Relaxed surfaces of TaW3B4 (Pmm2)

Miller indices refer to the conventional cell with roughly a = 3.1 Å, b = 3.2 Å, c = 8.5 Å. A slab's termination, or an adsorbate's site, needn't be the most stable one. Unless it was free, the lattice is the bulk crystal's, which may come from another functional.

A (001) slab (8 B, 2 Ta and 6 W atoms), relaxed in r2SCAN with the first 7 atoms held:
16
Lattice="3.0974 0 0 0 3.1944 0 0 0 30.9105" pbc="T T F"
B 0 1.597 11.737
W 1.549 0 12.462
W 0 1.597 14.232
B 1.549 0 14.932
B 0 0 15.979
W 1.549 1.597 16.672
Ta 0 0 18.494
B 0 0 7.65
W 1.549 1.597 8.148
Ta 0 0 9.978
B 1.549 1.597 10.679
B 1.549 1.597 19.253
B 0 1.597 20.296
W 1.549 0 20.969
W 0 1.597 22.794
B 1.549 0 23.236

A (110) slab (40 B, 10 Ta and 30 W atoms), relaxed in r2SCAN:
80
Lattice="4.4495 0 0 0 17.0575 0 0 0 26.0184" pbc="T T F"
B 1.184 1.881 7.487
B 3.412 4.876 7.511
W 3.417 2.535 7.697
W 1.205 4.227 7.7
B 0.148 0.535 8.021
B 2.375 6.179 8.093
Ta 2.356 0.024 8.538
B 0.13 9.192 8.513
W 0.129 6.655 8.614
Ta 2.344 8.514 8.603
B 2.36 14.633 8.569
W 0.143 15.272 8.719
B 1.312 13.322 9.142
B 3.548 10.462 9.18
W 1.299 10.973 9.645
W 3.514 12.83 9.656
B 3.407 1.827 9.775
W 1.184 2.518 9.775
W 3.406 4.237 9.791
B 1.203 4.951 9.778
Ta 0.144 0.01 10.753
B 2.359 0.743 10.774
B 0.131 6.036 10.787
W 2.366 6.722 10.799
Ta 0.133 8.519 10.778
B 2.371 9.228 10.773
B 0.162 14.574 10.799
W 2.369 15.272 10.825
B 1.316 10.309 11.804
W 3.533 11.009 11.806
W 1.321 12.794 11.833
B 3.54 13.484 11.798
B 1.263 1.798 11.983
W 3.478 2.507 11.964
W 1.26 4.254 11.975
B 3.495 4.963 11.99
B 0.2 0.748 13.02
B 2.415 6.032 13.017
W 0.198 6.736 13.023
Ta 2.427 8.525 13.003
B 0.212 9.277 12.998
B 2.446 14.56 13.001
W 0.214 15.265 12.995
Ta 2.434 17.054 13.016
B 3.598 10.327 14.035
W 3.601 12.783 14.043
B 1.366 13.492 14.028
W 1.384 11.036 14.054
B 3.546 1.78 14.214
W 1.328 2.48 14.212
W 3.54 4.266 14.185
B 1.321 4.955 14.22
B 2.49 0.699 15.245
B 0.249 6.045 15.22
W 2.493 6.743 15.194
B 2.502 9.271 15.244
B 0.281 14.565 15.231
W 2.495 15.25 15.219
Ta 0.279 17.048 15.241
Ta 0.267 8.538 15.265
B 1.454 10.356 16.243
W 3.678 11.047 16.243
W 1.455 12.765 16.227
B 3.658 13.48 16.24
W 3.562 2.444 16.373
W 1.347 4.302 16.362
B 1.313 1.933 16.839
B 3.549 4.794 16.876
W 0.269 6.743 17.299
B 2.501 6.104 17.449
W 0.283 15.183 17.405
Ta 2.517 17.043 17.415
B 0.282 0.663 17.506
Ta 2.505 8.552 17.481
B 2.486 14.708 17.925
B 0.263 9.064 17.997
W 1.444 11.064 18.321
W 3.656 12.756 18.319
B 3.677 10.41 18.531
B 1.449 13.405 18.507

A (001) slab (4 B, 1 Ta and 3 W atoms), relaxed in RPBE with the first 4 atoms held:
8
Lattice="3.1198 0 0 0 3.2258 0 0 0 22.4523" pbc="T T F"
B 0 0 6.393
W 1.56 1.613 6.892
Ta 0 0 8.741
B 1.56 1.613 9.512
B 0 1.613 10.571
W 1.56 0 11.239
W 0 1.613 13.084
B 1.56 0 13.523

A (001) slab with N added as an adsorbate (16 B, 1 N, 4 Ta and 12 W atoms), relaxed in RPBE with the first 16 atoms held:
33
Lattice="0 6.4516 0 -6.2397 -3.2258 0 0 0 22.4523" pbc="T T F"
B -3.12 0 6.393
B 0 0 6.393
B -3.12 3.226 6.393
B 0 3.226 6.393
W -4.68 -1.613 6.892
W -4.68 1.613 6.892
W -1.56 1.613 6.892
W -1.56 4.839 6.892
Ta -3.12 0 8.741
Ta 0 0 8.741
Ta -3.12 3.226 8.741
Ta 0 3.226 8.741
B -4.68 -1.613 9.512
B -4.68 1.613 9.512
B -1.56 1.613 9.512
B -1.56 4.839 9.512
B -3.12 -1.613 10.571
B -3.12 1.613 10.571
B 0 1.622 10.562
B 0 4.829 10.562
W -4.66 0 11.23
W -1.58 3.226 11.23
W -1.549 0 11.262
W -4.691 3.226 11.262
W 0 1.747 13.041
W 0 4.704 13.041
W -3.12 -1.613 13.085
W -3.12 1.613 13.085
B -4.648 0 13.54
B -1.592 3.226 13.541
B -1.429 0 13.68
B -4.811 3.226 13.68
N 0 0 14.294

A (001) slab with N added as an adsorbate (16 B, 1 N, 4 Ta and 12 W atoms), relaxed in RPBE with the first 16 atoms held:
33
Lattice="0 6.4516 0 -6.2397 -3.2258 0 0 0 22.4523" pbc="T T F"
B -4.68 0 6.411
B -1.56 0 6.411
B -4.68 3.226 6.411
B -1.56 3.226 6.411
W -3.12 -1.613 6.859
W -3.12 1.613 6.859
W 0 1.613 6.859
W 0 4.839 6.859
W -4.68 0 8.693
W -1.56 0 8.693
W -4.68 3.226 8.693
W -1.56 3.226 8.693
B -3.12 -1.613 9.425
B -3.12 1.613 9.425
B 0 1.613 9.425
B 0 4.839 9.425
B -4.68 -1.613 10.466
B -4.68 1.613 10.466
B -1.56 1.62 10.482
B -1.56 4.831 10.482
Ta -6.217 0 11.178
Ta -3.124 0 11.226
Ta -6.236 3.226 11.226
Ta -3.143 3.226 11.178
W -1.56 1.712 13.003
W -1.56 4.74 13.003
W -4.68 -1.613 13.089
W -4.68 1.613 13.089
B -6.213 0 13.544
B -3.147 3.226 13.544
B -2.973 0 13.7
B -0.147 0 13.7
N -1.56 0 14.338

A (111) slab (16 B, 4 Ta and 12 W atoms), relaxed in RPBE with the first 16 atoms held:
32
Lattice="4.4877 0 0 2.1689 8.8945 0 0 0 22.2455" pbc="T T F"
B 1.207 1.543 6.222
B 4.546 5.923 6.217
B 0.148 0.097 6.461
B 3.472 4.518 6.472
W 2.305 6.52 6.529
W 3.461 2.13 6.569
Ta 4.54 8.326 6.807
W 1.207 3.89 6.868
B 3.478 0.882 8.376
B 2.319 5.306 8.37
W 4.563 5.984 8.547
W 1.234 1.591 8.561
W 3.478 3.321 9.012
Ta 2.319 7.766 9.011
B 1.234 4.003 9.189
B 4.563 8.511 9.205
B 1.293 0.33 10.595
B 4.62 4.767 10.593
W 3.548 1.021 10.75
W 2.369 5.452 10.731
W 1.313 2.75 11.111
Ta 4.634 7.195 11.157
B 3.539 3.438 11.32
B 2.39 7.89 11.346
W 1.318 0.428 12.866
W 4.653 4.843 12.863
W 3.55 2.213 13.148
B 2.379 4.219 13.244
B 5.702 8.698 13.226
Ta 2.413 6.655 13.29
B 1.31 2.8 13.475
B 4.646 7.304 13.549

A (111) slab (16 B, 4 Ta and 12 W atoms), relaxed in RPBE with the first 16 atoms held:
32
Lattice="4.4877 0 0 2.1689 8.8945 0 0 0 22.2455" pbc="T T F"
B 1.324 2.802 6.235
B 4.663 7.303 6.189
B 2.397 4.213 6.518
Ta 2.425 6.652 6.457
B 5.723 8.694 6.53
W 3.562 2.206 6.575
W 1.336 0.435 6.879
W 4.669 4.853 6.89
B 3.553 3.437 8.386
B 2.394 7.946 8.37
W 1.309 2.755 8.564
Ta 4.638 7.2 8.564
W 3.553 1.025 9.015
W 2.394 5.418 9.029
B 1.309 0.317 9.199
B 4.638 4.741 9.205
B 1.25 3.994 10.606
B 4.583 8.471 10.604
W 3.495 3.303 10.751
Ta 2.344 7.767 10.779
W 1.233 1.578 11.131
W 4.573 6.003 11.132
B 3.471 0.909 11.318
B 2.334 5.331 11.323
W 1.23 3.895 12.871
Ta 4.564 8.328 12.953
W 3.475 2.121 13.163
W 2.323 6.507 13.204
B 0.173 0.089 13.307
B 3.493 4.507 13.276
B 1.226 1.542 13.502
B 4.565 5.919 13.498

A (111) slab with N added as an adsorbate (32 B, 1 N, 8 Ta and 24 W atoms), relaxed in RPBE with the first 32 atoms held:
65
Lattice="8.9754 0 0 2.1689 8.8945 0 0 0 22.2455" pbc="T T F"
B 1.207 1.543 6.222
B 5.694 1.543 6.222
B 4.546 5.923 6.217
B 9.033 5.923 6.217
B 0.148 0.097 6.461
B 4.636 0.097 6.461
B 3.472 4.518 6.472
B 7.959 4.518 6.472
W 2.305 6.52 6.529
W 6.793 6.52 6.529
W 3.461 2.13 6.569
W 7.949 2.13 6.569
Ta 4.54 8.326 6.807
Ta 9.028 8.326 6.807
W 1.207 3.89 6.868
W 5.694 3.89 6.868
B 3.478 0.882 8.376
B 7.966 0.882 8.376
B 2.319 5.306 8.37
B 6.806 5.306 8.37
W 4.563 5.984 8.547
W 9.05 5.984 8.547
W 1.234 1.591 8.561
W 5.722 1.591 8.561
W 3.478 3.321 9.012
W 7.966 3.321 9.012
Ta 2.319 7.766 9.011
Ta 6.806 7.766 9.011
B 1.234 4.003 9.189
B 5.722 4.003 9.189
B 4.563 8.511 9.205
B 9.05 8.511 9.205
B 1.299 0.323 10.588
B 5.78 0.333 10.583
B 4.622 4.774 10.584
B 9.105 4.751 10.57
W 3.553 1.022 10.75
W 8.038 1.02 10.738
W 2.359 5.457 10.742
W 6.866 5.461 10.739
W 1.319 2.736 11.101
W 5.796 2.767 11.103
Ta 9.119 7.205 11.143
Ta 4.627 7.188 11.172
B 8.021 3.419 11.286
B 3.531 3.461 11.343
B 2.376 7.896 11.377
B 6.873 7.898 11.372
W 5.813 0.48 12.839
W 9.149 4.765 12.84
W 1.374 0.427 12.858
W 4.676 4.879 12.86
B 10.272 8.779 13.033
W 3.585 2.185 13.147
W 8.069 2.248 13.129
B 2.423 4.162 13.05
B 6.844 4.218 13.167
B 5.736 8.643 13.174
Ta 2.333 6.659 13.348
Ta 7.031 6.668 13.368
B 1.347 2.751 13.466
B 5.807 2.822 13.473
B 4.676 7.223 13.552
B 9.135 7.666 13.713
N 9.231 6.317 14.245

A (111) slab with N added as an adsorbate (32 B, 1 N, 8 Ta and 24 W atoms), relaxed in RPBE with the first 32 atoms held:
65
Lattice="8.9754 0 0 2.1689 8.8945 0 0 0 22.2455" pbc="T T F"
B 1.324 2.802 6.235
B 5.812 2.802 6.235
B 4.663 7.303 6.189
B 9.151 7.303 6.189
B 2.397 4.213 6.518
B 6.885 4.213 6.518
Ta 2.425 6.652 6.457
Ta 6.913 6.652 6.457
B 5.723 8.694 6.53
B 10.21 8.694 6.53
W 3.562 2.206 6.575
W 8.05 2.206 6.575
W 1.336 0.435 6.879
W 5.824 0.435 6.879
W 4.669 4.853 6.89
W 9.157 4.853 6.89
B 3.553 3.437 8.386
B 8.041 3.437 8.386
B 2.394 7.946 8.37
B 6.881 7.946 8.37
W 1.309 2.755 8.564
W 5.797 2.755 8.564
Ta 4.638 7.2 8.564
Ta 9.125 7.2 8.564
W 3.553 1.025 9.015
W 8.041 1.025 9.015
W 2.394 5.418 9.029
W 6.881 5.418 9.029
B 1.309 0.317 9.199
B 5.797 0.317 9.199
B 4.638 4.741 9.205
B 9.125 4.741 9.205
B 1.249 3.992 10.582
B 5.738 4 10.592
B 4.568 8.469 10.64
B 9.083 8.466 10.635
W 3.506 3.296 10.74
W 7.979 3.306 10.727
Ta 2.341 7.741 10.756
Ta 6.834 7.776 10.794
W 1.234 1.591 11.142
W 5.732 1.564 11.134
W 4.568 6.005 11.131
W 9.066 6.019 11.131
B 3.464 0.897 11.343
B 7.977 0.918 11.34
B 2.335 5.315 11.268
B 6.825 5.341 11.319
W 1.235 3.92 12.825
W 5.721 3.891 12.851
Ta 4.406 8.377 13.04
Ta 9.152 8.366 13.016
B 4.659 0.083 13.177
W 3.477 2.127 13.158
W 7.936 2.198 13.177
B 7.967 4.556 13.186
W 2.335 6.404 13.233
W 6.794 6.542 13.194
B 3.508 4.451 13.256
B 5.699 1.554 13.482
B 4.6 5.854 13.468
B 9.027 5.92 13.464
B 1.256 1.754 13.571
B 9.095 0.551 14.066
N 2.352 8.084 14.245

A (111) slab (32 B, 8 Ta and 24 W atoms), relaxed in RPBE with the first 32 atoms held:
64
Lattice="8.9754 0 0 2.1689 8.8945 0 0 0 22.2455" pbc="T T F"
B 1.207 1.543 6.222
B 5.694 1.543 6.222
B 4.546 5.923 6.217
B 9.033 5.923 6.217
B 0.148 0.097 6.461
B 4.636 0.097 6.461
B 3.472 4.518 6.472
B 7.959 4.518 6.472
W 2.305 6.52 6.529
W 6.793 6.52 6.529
W 3.461 2.13 6.569
W 7.949 2.13 6.569
Ta 4.54 8.326 6.807
Ta 9.028 8.326 6.807
W 1.207 3.89 6.868
W 5.694 3.89 6.868
B 3.478 0.882 8.376
B 7.966 0.882 8.376
B 2.319 5.306 8.37
B 6.806 5.306 8.37
W 4.563 5.984 8.547
W 9.05 5.984 8.547
W 1.234 1.591 8.561
W 5.722 1.591 8.561
W 3.478 3.321 9.012
W 7.966 3.321 9.012
Ta 2.319 7.766 9.011
Ta 6.806 7.766 9.011
B 1.234 4.003 9.189
B 5.722 4.003 9.189
B 4.563 8.511 9.205
B 9.05 8.511 9.205
B 1.296 0.33 10.59
B 5.784 0.33 10.591
B 4.621 4.766 10.59
B 9.108 4.767 10.59
W 3.548 1.021 10.75
W 8.037 1.021 10.749
W 2.37 5.452 10.73
W 6.858 5.452 10.731
W 1.317 2.751 11.11
W 5.804 2.75 11.11
Ta 4.636 7.194 11.156
Ta 9.124 7.195 11.157
B 3.541 3.439 11.322
B 8.028 3.439 11.323
B 2.392 7.887 11.346
B 6.879 7.888 11.347
W 1.322 0.427 12.861
W 5.813 0.427 12.862
W 4.659 4.848 12.861
W 9.145 4.848 12.86
W 3.552 2.213 13.147
W 8.041 2.213 13.148
B 2.384 4.217 13.226
B 6.873 4.218 13.234
B 5.707 8.694 13.207
B 10.194 8.696 13.221
Ta 2.416 6.656 13.29
Ta 6.904 6.655 13.292
B 1.317 2.797 13.472
B 5.803 2.797 13.473
B 4.65 7.299 13.546
B 9.14 7.301 13.549

A (110) slab (16 B, 4 Ta and 12 W atoms), relaxed in RPBE with the first 16 atoms held:
32
Lattice="4.4877 0 0 0 8.6072 0 0 0 22.7491" pbc="T T F"
B 3.478 1.788 9.693
W 1.234 2.52 9.693
W 3.478 4.308 9.693
B 1.234 5.013 9.693
Ta 0.15 0.002 10.814
B 2.394 0.773 10.814
B 0.15 6.068 10.814
W 2.394 6.768 10.814
B 1.309 1.788 11.935
W 3.553 2.52 11.935
W 1.309 4.308 11.935
B 3.553 5.013 11.935
Ta 2.469 0.002 13.056
B 0.225 0.773 13.056
B 2.469 6.068 13.056
W 0.225 6.768 13.056
B 1.203 1.899 7.425
B 3.455 4.934 7.428
W 3.456 2.547 7.623
W 1.226 4.286 7.618
B 0.152 0.564 8.044
B 2.405 6.225 8.087
Ta 2.372 0.024 8.533
W 0.132 6.743 8.596
W 1.338 2.479 14.146
W 3.579 4.34 14.152
B 3.56 1.935 14.608
B 1.312 4.851 14.68
W 2.497 6.785 15.138
Ta 0.263 8.589 15.24
B 2.503 0.684 15.337
B 0.256 6.153 15.322

A (110) slab (16 B, 4 Ta and 12 W atoms), relaxed in RPBE with the first 16 atoms held:
32
Lattice="4.4877 0 0 0 8.6072 0 0 0 22.7491" pbc="T T F"
B 1.203 1.899 6.175
B 3.455 4.934 6.178
W 3.456 2.547 6.373
W 1.226 4.286 6.368
B 0.152 0.564 6.794
B 2.405 6.225 6.837
Ta 2.372 0.024 7.283
W 0.132 6.743 7.346
B 3.478 1.788 8.443
W 1.234 2.52 8.443
W 3.478 4.308 8.443
B 1.234 5.013 8.443
Ta 0.15 0.002 9.564
B 2.394 0.773 9.564
B 0.15 6.068 9.564
W 2.394 6.768 9.564
B 1.287 1.816 10.736
W 3.539 2.52 10.694
W 1.292 4.291 10.69
B 3.539 4.994 10.738
B 2.457 6.104 11.74
W 0.226 6.822 11.741
B 0.221 0.72 11.785
Ta 2.47 8.595 11.784
W 1.316 2.475 12.913
W 3.554 4.357 12.911
B 3.533 1.96 13.399
B 1.29 4.831 13.455
W 2.479 6.779 13.849
B 0.243 6.164 14.028
Ta 0.244 8.593 13.975
B 2.487 0.678 14.071

A (110) slab (16 B, 4 Ta and 12 W atoms), relaxed in RPBE with the first 16 atoms held:
32
Lattice="4.4877 0 0 0 8.6072 0 0 0 22.7491" pbc="T T F"
B 2.503 0.684 6.162
B 0.256 6.153 6.177
Ta 0.263 8.589 6.259
W 2.497 6.785 6.361
B 1.312 4.851 6.819
B 3.56 1.935 6.891
W 3.579 4.34 7.347
W 1.338 2.479 7.353
Ta 2.469 0.002 8.443
B 0.225 0.773 8.443
B 2.469 6.068 8.443
W 0.225 6.768 8.443
B 1.309 1.788 9.564
W 3.553 2.52 9.564
W 1.309 4.308 9.564
B 3.553 5.013 9.564
B 2.411 0.718 10.739
B 0.167 6.098 10.728
W 2.422 6.794 10.689
Ta 0.172 8.6 10.72
B 3.468 1.828 11.74
W 3.467 4.266 11.746
B 1.245 4.995 11.743
W 1.224 2.536 11.756
W 0.147 6.731 12.917
Ta 2.388 0.028 12.986
B 2.421 6.235 13.431
B 0.169 0.536 13.495
W 3.468 2.537 13.837
W 1.237 4.282 13.835
B 1.21 1.9 14.044
B 3.463 4.916 14.027

A (110) slab with N added as an adsorbate (32 B, 1 N, 8 Ta and 24 W atoms), relaxed in RPBE with the first 32 atoms held:
65
Lattice="-8.9754 0 0 -4.4877 -8.6072 0 0 0 22.7491" pbc="T T F"
B -12.26 -6.709 6.175
B -7.772 -6.709 6.175
B -10.008 -3.673 6.178
B -5.521 -3.673 6.178
W -10.007 -6.06 6.373
W -5.519 -6.06 6.373
W -7.749 -4.322 6.368
W -3.262 -4.322 6.368
B -8.824 -8.043 6.794
B -4.336 -8.043 6.794
B -6.571 -2.382 6.837
B -2.083 -2.382 6.837
Ta -11.091 -8.583 7.283
Ta -6.603 -8.583 7.283
W -8.843 -1.865 7.346
W -4.356 -1.865 7.346
B -9.985 -6.819 8.443
B -5.497 -6.819 8.443
W -7.741 -6.087 8.443
W -3.253 -6.087 8.443
W -9.985 -4.299 8.443
W -5.497 -4.299 8.443
B -7.741 -3.594 8.443
B -3.253 -3.594 8.443
Ta -13.313 -8.605 9.564
Ta -8.826 -8.605 9.564
B -11.069 -7.834 9.564
B -6.582 -7.834 9.564
B -8.826 -2.539 9.564
B -4.338 -2.539 9.564
W -6.582 -1.839 9.564
W -2.094 -1.839 9.564
B -12.176 -6.797 10.728
B -7.684 -6.795 10.732
W -9.921 -6.091 10.693
W -5.434 -6.087 10.688
W -7.684 -4.322 10.687
W -3.194 -4.31 10.67
B -9.923 -3.61 10.732
B -5.432 -3.615 10.736
B -6.515 -2.518 11.735
B -2.028 -2.493 11.734
W -8.742 -1.785 11.746
W -4.265 -1.778 11.745
B -8.763 -7.885 11.811
B -4.266 -7.887 11.804
Ta -6.506 -0.018 11.782
Ta -2.021 -0.013 11.802
W -12.149 -6.095 12.879
W -7.615 -6.143 12.908
W -5.401 -4.281 12.898
W -9.899 -4.228 12.895
B -9.867 -6.622 13.21
B -5.414 -6.698 13.384
B -7.671 -3.808 13.406
B -3.18 -3.786 13.471
W -2.005 -1.813 13.849
W -6.499 -1.864 13.867
B -8.734 -2.473 13.983
B -4.226 -2.471 13.992
Ta -8.624 -0.004 14.041
Ta -4.325 -0.001 14.025
B -6.477 -7.987 14.083
B -10.981 -7.575 14.151
N -6.425 -0.127 15.025

A (110) slab with N added as an adsorbate (32 B, 1 N, 8 Ta and 24 W atoms), relaxed in RPBE with the first 32 atoms held:
65
Lattice="-8.9754 0 0 -4.4877 -8.6072 0 0 0 22.7491" pbc="T T F"
B -12.26 -6.709 6.175
B -7.772 -6.709 6.175
B -10.008 -3.673 6.178
B -5.521 -3.673 6.178
W -10.007 -6.06 6.373
W -5.519 -6.06 6.373
W -7.749 -4.322 6.368
W -3.262 -4.322 6.368
B -8.824 -8.043 6.794
B -4.336 -8.043 6.794
B -6.571 -2.382 6.837
B -2.083 -2.382 6.837
Ta -11.091 -8.583 7.283
Ta -6.603 -8.583 7.283
W -8.843 -1.865 7.346
W -4.356 -1.865 7.346
B -9.985 -6.819 8.443
B -5.497 -6.819 8.443
W -7.741 -6.087 8.443
W -3.253 -6.087 8.443
W -9.985 -4.299 8.443
W -5.497 -4.299 8.443
B -7.741 -3.594 8.443
B -3.253 -3.594 8.443
Ta -13.313 -8.605 9.564
Ta -8.826 -8.605 9.564
B -11.069 -7.834 9.564
B -6.582 -7.834 9.564
B -8.826 -2.539 9.564
B -4.338 -2.539 9.564
W -6.582 -1.839 9.564
W -2.094 -1.839 9.564
B -12.175 -6.788 10.727
B -7.687 -6.794 10.732
W -9.921 -6.086 10.695
W -5.437 -6.089 10.688
W -7.685 -4.32 10.676
W -3.195 -4.303 10.697
B -9.92 -3.606 10.741
B -5.436 -3.603 10.737
B -6.512 -2.496 11.736
W -8.749 -1.781 11.743
B -8.759 -7.878 11.798
B -4.265 -7.894 11.776
B -2.02 -2.493 11.755
W -4.245 -1.775 11.775
Ta -6.505 -0.011 11.779
Ta -2.021 -0.012 11.792
W -12.147 -6.153 12.902
W -7.656 -6.125 12.905
W -9.895 -4.245 12.91
W -5.445 -4.244 12.902
B -3.193 -3.785 13.247
B -9.925 -6.658 13.343
B -5.43 -6.615 13.39
B -7.701 -3.819 13.525
W -6.561 -1.841 13.83
W -2.035 -1.858 13.92
B -6.479 -7.847 14.038
B -8.755 -2.469 14.027
Ta -8.757 -0.003 13.969
Ta -4.244 -0.02 14.039
B -10.977 -7.925 14.052
B -4.277 -2.585 14.129
N -3.657 -1.699 15.147

A (110) slab (32 B, 8 Ta and 24 W atoms), relaxed in RPBE with the first 32 atoms held:
64
Lattice="-8.9754 0 0 -4.4877 -8.6072 0 0 0 22.7491" pbc="T T F"
B -12.26 -6.709 6.175
B -7.772 -6.709 6.175
B -10.008 -3.673 6.178
B -5.521 -3.673 6.178
W -10.007 -6.06 6.373
W -5.519 -6.06 6.373
W -7.749 -4.322 6.368
W -3.262 -4.322 6.368
B -8.824 -8.043 6.794
B -4.336 -8.043 6.794
B -6.571 -2.382 6.837
B -2.083 -2.382 6.837
Ta -11.091 -8.583 7.283
Ta -6.603 -8.583 7.283
W -8.843 -1.865 7.346
W -4.356 -1.865 7.346
B -9.985 -6.819 8.443
B -5.497 -6.819 8.443
W -7.741 -6.087 8.443
W -3.253 -6.087 8.443
W -9.985 -4.299 8.443
W -5.497 -4.299 8.443
B -7.741 -3.594 8.443
B -3.253 -3.594 8.443
Ta -13.313 -8.605 9.564
Ta -8.826 -8.605 9.564
B -11.069 -7.834 9.564
B -6.582 -7.834 9.564
B -8.826 -2.539 9.564
B -4.338 -2.539 9.564
W -6.582 -1.839 9.564
W -2.094 -1.839 9.564
B -12.176 -6.789 10.736
B -7.688 -6.79 10.736
W -9.925 -6.085 10.691
W -5.438 -6.085 10.691
W -7.684 -4.317 10.688
W -3.197 -4.317 10.688
B -9.925 -3.612 10.74
B -5.437 -3.612 10.74
B -6.518 -2.5 11.74
B -2.031 -2.5 11.739
W -8.749 -1.782 11.742
W -4.262 -1.782 11.742
B -8.754 -7.888 11.784
B -4.267 -7.887 11.785
Ta -6.506 -0.012 11.785
Ta -2.018 -0.013 11.785
W -12.147 -6.133 12.913
W -7.661 -6.133 12.913
W -9.91 -4.246 12.912
W -5.423 -4.246 12.912
B -9.932 -6.64 13.403
B -5.443 -6.644 13.396
B -7.687 -3.777 13.456
B -3.2 -3.777 13.455
W -6.498 -1.827 13.85
W -2.01 -1.827 13.85
B -8.732 -2.439 14.029
B -4.245 -2.439 14.028
Ta -8.731 -0.01 13.973
Ta -4.244 -0.009 13.973
B -10.976 -7.929 14.073
B -6.488 -7.93 14.072
